Relaxed structures: PtSTe on In2Se3-tet

In the stack, the two sheets are strained by up to about 3% to share a cell.

The stack (In24Pt13S13Se36Te13), relaxed in r2SCAN+rVV10:
99
Lattice="13.7579 0 0 6.879 11.9147 0 0 0 27.0837" pbc="T T F"
Se 0 0 6.965
Se 6.879 0 6.964
Se 3.44 1.985 6.965
Se 10.319 1.986 6.964
Se 6.879 3.971 6.964
Se 13.758 3.971 6.964
Se 3.44 5.957 6.964
Se 10.318 5.958 6.964
Se 6.879 7.944 6.965
Se 13.758 7.943 6.964
Se 10.318 9.929 6.965
Se 17.198 9.93 6.965
In 4.587 0 8.3
In 11.465 0.001 8.3
In 1.147 1.986 8.3
In 8.026 1.986 8.3
In 4.586 3.971 8.3
In 11.464 3.972 8.3
In 8.025 5.957 8.3
In 14.904 5.958 8.299
In 4.586 7.943 8.3
In 11.465 7.943 8.3
In 8.025 9.929 8.3
In 14.905 9.929 8.299
Se 2.293 0 10.005
Se 9.17 0.002 10.001
Se 5.733 1.987 10.003
Se 12.611 1.985 10.003
Se 2.295 3.971 9.999
Se 9.171 3.97 10.002
Se 5.734 5.958 10.001
Se 12.611 5.955 9.997
Se 9.171 7.942 10.003
Se 16.051 7.945 9.996
Se 5.732 9.93 10.004
Se 12.61 9.93 10
In 2.291 0 12.512
In 9.169 0.006 12.508
In 5.733 1.988 12.509
In 12.611 1.978 12.51
In 2.3 3.965 12.505
In 9.171 3.966 12.509
In 12.607 5.949 12.502
In 5.742 5.959 12.507
In 9.171 7.942 12.51
In 16.054 7.948 12.5
In 5.738 9.933 12.511
In 12.603 9.935 12.505
Se 0.002 0.001 13.8
Se 6.872 0 13.789
Se 3.445 1.986 13.793
Se 10.319 1.985 13.795
Se 6.881 3.973 13.795
Se 13.767 3.968 13.776
Se 10.318 5.948 13.786
Se 3.444 5.964 13.771
Se 6.878 7.946 13.796
Se 13.753 7.94 13.764
Se 10.314 9.923 13.793
Se 17.192 9.938 13.782
Te 11.951 0.778 17.46
Te 1.888 1.697 17.463
Te 5.6 2.612 17.458
Te 9.305 3.535 17.457
Te 13.002 4.451 17.477
Te 16.708 5.356 17.481
Te 6.659 6.277 17.462
Te 10.365 7.207 17.468
Te 14.073 8.117 17.489
Te 17.778 9.021 17.473
Te 7.72 9.947 17.458
Te 11.426 10.868 17.465
Te 15.134 11.777 17.466
Pt 0.308 0.168 18.867
Pt 4.012 1.09 18.865
Pt 7.719 2.005 18.863
Pt 11.417 2.917 18.868
Pt 15.121 3.833 18.876
Pt 5.075 4.749 18.87
Pt 8.777 5.67 18.865
Pt 12.478 6.588 18.877
Pt 16.189 7.5 18.881
Pt 6.136 8.416 18.869
Pt 9.836 9.339 18.869
Pt 13.539 10.258 18.876
Pt 17.245 11.166 18.87
S 9.832 1.388 20.048
S 7.194 4.141 20.049
S 6.128 0.484 20.05
S 13.528 2.303 20.055
S 3.483 3.223 20.053
S 10.889 5.057 20.051
S 14.594 5.972 20.059
S 4.552 6.889 20.054
S 8.253 7.809 20.051
S 11.95 8.729 20.057
S 15.658 9.645 20.057
S 19.362 10.554 20.053
S 9.304 11.477 20.051
